Relaxed structures from a DFT study of interstitial Si at the 90° Shockley partial in Si (Fd-3m)

They can include metastable forms and reference structures, such as a clean host or a free molecule. Learned potentials proposed many of the starting structures, and made any amorphous part.

The defect in the dipole's cell (Si577, charge -1, net moment 1 μB), relaxed in r2SCAN:
577
Lattice="18.8602 -18.9094 0.0129 21.0645 18.9094 -0.0214 0 0 15.3992" pbc="T T T"
Si 19.65 -16.151 0.02
Si 21.835 -15.348 0.021
Si 21.744 -12.991 0.012
Si 17.293 -12.21 0.008
Si 23.927 -12.159 0.009
Si 17.262 -9.844 0.007
Si 23.903 -9.818 0.004
Si 19.487 -9.058 0.006
Si 19.516 -6.698 0.007
Si 8.261 -5.888 0.007
Si 15.069 -5.901 0.002
Si 21.743 -5.907 0.003
Si 34.817 -3.632 0.042
Si 15.165 -3.535 0.002
Si 21.844 -3.55 0.005
Si 3.688 -2.759 0.022
Si 17.437 -2.761 0.003
Si 24.074 -2.757 -0.001
Si 17.729 -0.411 0.011
Si 24.327 -0.404 0.011
Si 36.727 -0.41 0.002
Si 1.118 0.399 0.044
Si 19.965 0.394 -0.001
Si 20.254 2.744 0.006
Si 26.988 2.712 0.021
Si 7.343 2.791 0.002
Si 13.742 2.893 0.016
Si 29.311 3.439 0.007
Si 22.504 3.54 0.008
Si 15.951 3.603 0.005
Si 29.357 5.829 0.012
Si 16.016 5.938 0.004
Si 22.618 5.899 0.003
Si 31.61 6.636 -0.007
Si 18.227 6.709 0.001
Si 24.864 6.673 0.009
Si 24.895 9.04 0.002
Si 18.251 9.055 0.002
Si 13.848 9.842 0.017
Si 20.459 9.848 -0.002
Si 27.131 9.821 0.006
Si 13.822 12.18 0.037
Si 20.427 12.204 -0.002
Si 27.106 12.198 -0.003
Si 16.024 12.944 0.016
Si 22.636 12.992 -0.004
Si 22.545 15.351 -0.002
Si 18.114 16.136 0.007
Si 3.373 -0.398 0.091
Si 7.634 0.427 0.073
Si 13.342 0.612 0.263
Si 11.131 0.617 1.258
Si 31.415 0.411 1.479
Si 11.72 -3.431 1.805
Si 30.657 2.672 1.839
Si 10.576 2.869 1.76
Si 16.324 -16.146 1.934
Si 18.526 -15.348 1.942
Si 18.423 -12.993 1.935
Si 25.031 -12.953 1.921
Si 13.957 -12.2 1.932
Si 20.629 -12.205 1.934
Si 20.592 -9.852 1.93
Si 13.923 -9.827 1.924
Si 27.195 -9.804 1.9
Si 9.433 -9.051 1.935
Si 22.797 -9.058 1.93
Si 29.413 -9.069 1.916
Si 16.154 -9.042 1.936
Si 16.176 -6.674 1.938
Si 22.816 -6.715 1.928
Si 29.408 -6.742 1.918
Si 9.437 -6.645 1.926
Si 18.419 -5.903 1.935
Si 25.028 -5.948 1.917
Si 11.688 -5.831 1.866
Si 25.097 -3.611 1.919
Si 18.515 -3.544 1.94
Si 27.312 -2.891 1.928
Si 20.762 -2.755 1.932
Si 14.055 -2.707 1.907
Si 27.46 -0.566 1.925
Si 20.992 -0.401 1.942
Si 23.237 0.397 1.924
Si 37.754 0.41 1.931
Si 16.962 2.75 1.933
Si 23.596 2.74 1.934
Si 4.083 2.762 1.937
Si 19.187 3.543 1.932
Si 25.888 3.5 1.946
Si 32.883 3.532 1.907
Si 6.233 3.612 1.906
Si 12.709 3.731 1.919
Si 19.297 5.899 1.926
Si 25.985 5.871 1.933
Si 32.801 5.898 1.915
Si 12.734 6.039 1.924
Si 28.254 6.619 1.949
Si 14.949 6.739 1.926
Si 21.521 6.695 1.926
Si 8.348 6.78 1.858
Si 28.269 9.019 1.93
Si 14.955 9.067 1.929
Si 21.557 9.055 1.924
Si 17.158 9.84 1.93
Si 23.783 9.844 1.923
Si 17.128 12.179 1.935
Si 23.76 12.209 1.924
Si 19.316 12.99 1.925
Si 25.984 13.006 1.922
Si 19.227 15.343 1.926
Si 21.412 16.144 1.922
Si 21.115 18.506 1.934
Si 31.581 -5.903 1.971
Si 4.84 -3.537 1.95
Si 31.535 -3.54 2.008
Si 33.726 -2.803 1.96
Si 7.063 -2.707 1.957
Si 14.522 -0.377 2.007
Si 33.54 -0.447 1.962
Si 4.496 0.416 2.01
Si 16.738 0.396 1.96
Si 6.804 -0.339 2.112
Si 29.516 0.135 2.657
Si 11.231 -0.344 3.463
Si 9.469 3.689 3.696
Si 26.088 -9.074 3.836
Si 12.783 -9.034 3.843
Si 26.085 -6.75 3.848
Si 12.794 -6.636 3.823
Si 24.06 -2.78 3.848
Si 10.66 -2.653 3.753
Si 26.475 0.318 3.841
Si 27.021 2.638 3.844
Si 13.681 2.782 3.825
Si 34.049 2.761 3.848
Si 29.412 3.262 3.828
Si 36.261 3.562 3.848
Si 29.398 5.734 3.849
Si 15.993 5.9 3.847
Si 22.624 5.906 3.848
Si 9.452 6.014 3.761
Si 31.625 6.634 3.842
Si 18.208 6.684 3.85
Si 24.871 6.689 3.845
Si 11.645 6.782 3.844
Si 18.241 9.033 3.849
Si 11.641 9.104 3.845
Si 24.91 9.062 3.844
Si 13.854 9.845 3.844
Si 20.447 9.838 3.848
Si 27.152 9.858 3.841
Si 13.836 12.178 3.849
Si 20.42 12.194 3.848
Si 27.15 12.25 3.841
Si 22.626 12.987 3.846
Si 22.53 15.344 3.847
Si 19.649 -16.147 3.873
Si 21.835 -15.345 3.872
Si 15.094 -12.987 3.861
Si 21.735 -12.995 3.862
Si 17.311 -12.202 3.865
Si 23.927 -12.198 3.856
Si 10.552 -9.875 3.857
Si 23.888 -9.856 3.853
Si 17.272 -9.84 3.859
Si 19.494 -9.06 3.858
Si 19.52 -6.702 3.857
Si 28.302 -6.047 3.85
Si 15.055 -5.873 3.863
Si 21.741 -5.913 3.855
Si 8.326 -5.809 3.86
Si 28.298 -3.744 3.867
Si 21.836 -3.56 3.853
Si 34.825 -3.594 3.871
Si 15.124 -3.497 3.87
Si 8.314 -3.393 3.854
Si 3.664 -2.764 3.866
Si 17.415 -2.748 3.868
Si 3.348 -0.403 3.878
Si 17.693 -0.397 3.93
Si 24.252 -0.425 3.855
Si 36.735 -0.396 3.868
Si 1.117 0.405 3.867
Si 13.427 0.423 3.901
Si 19.951 0.396 3.892
Si 34.516 0.424 3.864
Si 20.256 2.745 3.858
Si 7.297 2.895 3.859
Si 15.898 3.549 3.851
Si 22.504 3.544 3.852
Si 16.027 12.97 3.853
Si 18.128 16.148 3.852
Si 30.431 -2.874 4.011
Si 7.71 0.605 4.127
Si 29.782 -0.715 4.763
Si 9.911 0.609 5.127
Si 10.447 2.855 5.627
Si 11.709 -3.44 5.739
Si 27.581 -0.65 5.658
Si 33.495 -0.432 5.748
Si 25.894 3.504 5.744
Si 28.251 6.624 5.741
Si 8.357 6.748 5.713
Si 16.326 -16.149 5.808
Si 18.527 -15.354 5.805
Si 18.424 -12.997 5.796
Si 25.024 -12.946 5.796
Si 13.951 -12.207 5.785
Si 20.63 -12.21 5.793
Si 20.588 -9.857 5.788
Si 13.919 -9.833 5.77
Si 27.195 -9.83 5.757
Si 9.431 -9.055 5.78
Si 16.154 -9.051 5.783
Si 22.793 -9.069 5.781
Si 29.402 -9.067 5.786
Si 9.434 -6.653 5.782
Si 16.18 -6.684 5.779
Si 22.806 -6.726 5.783
Si 29.402 -6.748 5.793
Si 25.013 -5.964 5.777
Si 31.615 -6.022 5.807
Si 18.423 -5.91 5.782
Si 11.681 -5.838 5.762
Si 31.595 -3.707 5.843
Si 18.526 -3.552 5.782
Si 25.05 -3.635 5.787
Si 4.824 -3.549 5.781
Si 27.251 -2.94 5.783
Si 20.773 -2.757 5.782
Si 33.719 -2.801 5.78
Si 7.033 -2.71 5.771
Si 14.014 -2.7 5.82
Si 21.032 -0.406 5.799
Si 4.325 0.406 5.834
Si 23.262 0.398 5.789
Si 37.781 0.409 5.798
Si 16.944 2.744 5.781
Si 23.603 2.744 5.766
Si 30.654 2.662 5.819
Si 4.079 2.77 5.788
Si 19.176 3.536 5.777
Si 32.875 3.516 5.787
Si 6.235 3.628 5.803
Si 12.658 3.59 5.752
Si 12.703 5.936 5.756
Si 19.292 5.894 5.773
Si 25.984 5.875 5.758
Si 32.793 5.885 5.771
Si 14.916 6.699 5.765
Si 21.517 6.691 5.77
Si 14.939 9.039 5.763
Si 28.266 9.022 5.753
Si 21.555 9.051 5.77
Si 17.146 9.822 5.768
Si 23.779 9.839 5.766
Si 17.125 12.166 5.767
Si 23.754 12.202 5.767
Si 19.314 12.986 5.772
Si 25.974 12.998 5.762
Si 19.23 15.341 5.776
Si 21.418 16.145 5.778
Si 21.16 18.513 5.793
Si 6.533 -0.374 5.886
Si 16.57 0.403 5.854
Si 14.253 -0.337 5.95
Si 31.31 0.378 6.073
Si 9.816 -0.375 7.31
Si 10.409 -2.684 7.596
Si 26.682 0.337 7.623
Si 9.465 3.677 7.587
Si 9.442 5.999 7.64
Si 19.648 -16.152 7.736
Si 21.834 -15.35 7.729
Si 15.072 -13.009 7.718
Si 21.742 -12.993 7.719
Si 17.293 -12.211 7.721
Si 23.926 -12.162 7.715
Si 10.549 -9.873 7.71
Si 17.262 -9.845 7.714
Si 23.901 -9.822 7.709
Si 12.785 -9.06 7.697
Si 19.487 -9.058 7.713
Si 26.108 -9.04 7.684
Si 12.814 -6.674 7.675
Si 19.516 -6.698 7.714
Si 26.129 -6.701 7.699
Si 8.261 -5.887 7.705
Si 15.069 -5.902 7.706
Si 21.743 -5.907 7.711
Si 28.344 -5.94 7.717
Si 28.393 -3.599 7.718
Si 34.821 -3.628 7.688
Si 8.187 -3.513 7.699
Si 15.165 -3.535 7.706
Si 21.839 -3.548 7.716
Si 3.689 -2.759 7.725
Si 17.437 -2.76 7.708
Si 24.069 -2.757 7.711
Si 17.727 -0.41 7.719
Si 24.387 -0.408 7.668
Si 36.72 -0.412 7.711
Si 34.49 0.338 7.711
Si 19.964 0.395 7.708
Si 20.253 2.745 7.7
Si 27.007 2.694 7.654
Si 34.015 2.685 7.721
Si 7.342 2.789 7.702
Si 13.74 2.894 7.714
Si 29.324 3.436 7.665
Si 22.504 3.541 7.689
Si 36.224 3.534 7.716
Si 15.949 3.604 7.701
Si 29.356 5.828 7.672
Si 16.015 5.939 7.693
Si 22.616 5.9 7.692
Si 31.609 6.635 7.691
Si 11.645 6.744 7.679
Si 18.226 6.708 7.697
Si 24.863 6.675 7.681
Si 24.894 9.042 7.688
Si 11.644 9.067 7.687
Si 18.251 9.053 7.694
Si 13.861 9.798 7.698
Si 20.458 9.849 7.696
Si 27.13 9.825 7.678
Si 13.849 12.12 7.709
Si 20.427 12.204 7.698
Si 27.105 12.201 7.684
Si 16.029 12.942 7.686
Si 22.637 12.993 7.697
Si 22.546 15.351 7.702
Si 18.118 16.134 7.696
Si 30.616 -2.88 7.79
Si 3.372 -0.399 7.803
Si 1.116 0.398 7.775
Si 7.634 0.426 7.775
Si 13.34 0.612 7.964
Si 31.169 -0.618 8.179
Si 11.131 0.616 8.957
Si 11.719 -3.429 9.506
Si 33.257 -0.621 9.484
Si 10.576 2.867 9.46
Si 18.418 -13 9.645
Si 25.028 -12.96 9.624
Si 13.89 -12.274 9.639
Si 20.627 -12.203 9.64
Si 13.89 -9.879 9.629
Si 20.598 -9.847 9.635
Si 27.187 -9.819 9.606
Si 16.129 -9.073 9.64
Si 29.4 -9.09 9.626
Si 9.43 -9.047 9.634
Si 22.806 -9.042 9.635
Si 29.398 -6.769 9.635
Si 16.164 -6.696 9.642
Si 22.839 -6.691 9.633
Si 9.435 -6.643 9.626
Si 18.41 -5.913 9.64
Si 25.055 -5.903 9.624
Si 11.686 -5.829 9.568
Si 25.149 -3.551 9.628
Si 18.512 -3.549 9.645
Si 33.748 -2.909 9.628
Si 20.762 -2.754 9.639
Si 27.369 -2.778 9.642
Si 14.054 -2.705 9.609
Si 21.028 -0.401 9.633
Si 27.612 -0.428 9.614
Si 23.294 0.395 9.599
Si 23.598 2.745 9.609
Si 30.359 2.651 9.636
Si 4.085 2.758 9.64
Si 16.964 2.757 9.632
Si 32.714 3.358 9.624
Si 19.192 3.546 9.63
Si 25.879 3.509 9.586
Si 6.233 3.607 9.608
Si 12.71 3.728 9.619
Si 32.714 5.778 9.615
Si 19.297 5.902 9.625
Si 25.974 5.881 9.602
Si 12.736 6.034 9.624
Si 14.955 6.725 9.623
Si 21.524 6.694 9.621
Si 28.229 6.661 9.596
Si 8.344 6.768 9.562
Si 14.965 9.046 9.623
Si 28.257 9.047 9.604
Si 21.557 9.054 9.622
Si 17.161 9.836 9.62
Si 23.784 9.839 9.618
Si 17.129 12.176 9.617
Si 23.759 12.204 9.623
Si 19.315 12.989 9.623
Si 25.984 12.999 9.619
Si 19.219 15.341 9.626
Si 21.404 16.142 9.623
Si 16.31 -16.169 9.661
Si 18.513 -15.358 9.656
Si 31.612 -6.076 9.658
Si 31.606 -3.776 9.695
Si 4.839 -3.542 9.65
Si 7.061 -2.71 9.658
Si 14.522 -0.375 9.709
Si 29.817 0.339 9.736
Si 4.498 0.412 9.718
Si 16.736 0.402 9.663
Si 37.688 0.381 9.675
Si 21.073 18.499 9.65
Si 6.805 -0.342 9.814
Si 11.232 -0.343 11.163
Si 9.47 3.682 11.396
Si 12.771 -9.044 11.543
Si 26.104 -9.041 11.536
Si 26.126 -6.702 11.547
Si 12.79 -6.642 11.523
Si 10.658 -2.651 11.453
Si 24.086 -2.746 11.549
Si 30.986 -0.514 11.526
Si 24.324 -0.393 11.542
Si 34.127 0.239 11.542
Si 26.557 0.398 11.528
Si 33.914 2.624 11.548
Si 26.947 2.739 11.54
Si 13.684 2.783 11.526
Si 22.518 3.54 11.546
Si 29.245 3.512 11.536
Si 36.158 3.473 11.549
Si 22.627 5.903 11.545
Si 29.324 5.876 11.539
Si 9.452 6.005 11.461
Si 31.594 6.62 11.54
Si 24.875 6.682 11.54
Si 11.644 6.769 11.546
Si 11.642 9.087 11.548
Si 24.91 9.057 11.541
Si 20.448 9.836 11.549
Si 27.151 9.855 11.54
Si 20.415 12.192 11.55
Si 27.148 12.247 11.541
Si 16.034 12.934 11.548
Si 22.624 12.981 11.547
Si 22.522 15.338 11.548
Si 18.121 16.156 11.55
Si 19.656 -16.151 11.573
Si 21.839 -15.342 11.572
Si 15.041 -13.06 11.561
Si 21.743 -12.989 11.562
Si 17.268 -12.239 11.565
Si 23.934 -12.184 11.556
Si 10.545 -9.883 11.556
Si 17.254 -9.87 11.559
Si 23.905 -9.836 11.554
Si 19.482 -9.07 11.558
Si 19.521 -6.708 11.557
Si 28.335 -5.95 11.552
Si 15.049 -5.878 11.563
Si 21.747 -5.903 11.555
Si 8.323 -5.808 11.56
Si 28.412 -3.614 11.554
Si 34.847 -3.641 11.559
Si 15.121 -3.5 11.57
Si 21.856 -3.547 11.555
Si 8.313 -3.394 11.554
Si 3.659 -2.772 11.567
Si 30.596 -2.831 11.578
Si 17.411 -2.748 11.568
Si 3.339 -0.411 11.578
Si 17.704 -0.396 11.625
Si 36.534 -0.41 11.568
Si 1.105 0.397 11.566
Si 13.426 0.425 11.601
Si 19.97 0.396 11.581
Si 20.266 2.747 11.556
Si 7.299 2.889 11.559
Si 15.901 3.553 11.555
Si 15.994 5.905 11.555
Si 18.21 6.689 11.551
Si 18.238 9.04 11.55
Si 13.868 9.788 11.552
Si 13.86 12.1 11.559
Si 7.714 0.601 11.828
Si 9.914 0.608 12.829
Si 29.807 0.357 13.307
Si 10.449 2.853 13.329
Si 11.708 -3.439 13.437
Si 27.6 -0.422 13.448
Si 37.72 0.382 13.448
Si 30.356 2.661 13.439
Si 8.356 6.746 13.409
Si 16.313 -16.17 13.481
Si 18.516 -15.361 13.491
Si 18.421 -13.002 13.486
Si 25.025 -12.947 13.493
Si 13.889 -12.273 13.477
Si 20.629 -12.204 13.486
Si 13.89 -9.878 13.465
Si 20.599 -9.846 13.483
Si 27.193 -9.833 13.451
Si 9.429 -9.052 13.48
Si 16.13 -9.078 13.478
Si 29.395 -9.071 13.478
Si 22.808 -9.042 13.476
Si 29.395 -6.753 13.477
Si 9.433 -6.651 13.48
Si 16.169 -6.703 13.475
Si 22.839 -6.69 13.478
Si 31.61 -6.063 13.481
Si 18.415 -5.919 13.478
Si 25.053 -5.895 13.469
Si 11.68 -5.836 13.459
Si 31.61 -3.764 13.472
Si 4.824 -3.556 13.481
Si 18.523 -3.557 13.477
Si 25.145 -3.545 13.473
Si 33.758 -2.916 13.494
Si 20.773 -2.758 13.477
Si 27.365 -2.772 13.461
Si 7.032 -2.713 13.471
Si 14.013 -2.698 13.517
Si 21.048 -0.405 13.489
Si 4.328 0.404 13.525
Si 16.576 0.405 13.548
Si 23.283 0.4 13.479
Si 16.95 2.746 13.483
Si 23.596 2.75 13.483
Si 4.083 2.768 13.484
Si 32.713 3.361 13.468
Si 19.184 3.537 13.477
Si 25.873 3.524 13.488
Si 6.237 3.628 13.5
Si 12.661 3.587 13.453
Si 32.714 5.78 13.467
Si 12.705 5.933 13.459
Si 19.295 5.896 13.475
Si 25.972 5.89 13.478
Si 14.918 6.699 13.481
Si 21.524 6.687 13.473
Si 28.23 6.66 13.484
Si 14.938 9.04 13.493
Si 21.557 9.047 13.472
Si 28.257 9.044 13.474
Si 17.145 9.824 13.479
Si 23.783 9.83 13.47
Si 17.119 12.168 13.483
Si 23.754 12.195 13.468
Si 19.309 12.986 13.475
Si 25.975 12.989 13.466
Si 19.216 15.341 13.475
Si 21.406 16.142 13.477
Si 21.121 18.507 13.475
Si 33.283 -0.627 13.601
Si 6.535 -0.377 13.583
Si 14.256 -0.336 13.647
Si 31.189 -0.61 14.827
Si 9.817 -0.375 15.011
Si 10.409 -2.685 15.296
Si 9.466 3.68 15.286
Si 9.444 6.003 15.337
Si 15.072 -13.008 15.401
Si 10.549 -9.873 15.404
Si 12.785 -9.059 15.39
Si 26.109 -9.033 15.375
Si 12.814 -6.674 15.368
Si 26.132 -6.693 15.387
Si 28.346 -5.926 15.395
Si 28.405 -3.582 15.384
Si 8.188 -3.514 15.398
Si 30.617 -2.836 15.369
Si 34.5 0.342 15.382
Si 26.578 0.375 15.385
Si 34.013 2.687 15.375
Si 36.223 3.534 15.377
Si 11.647 6.749 15.377
Si 11.644 9.074 15.38
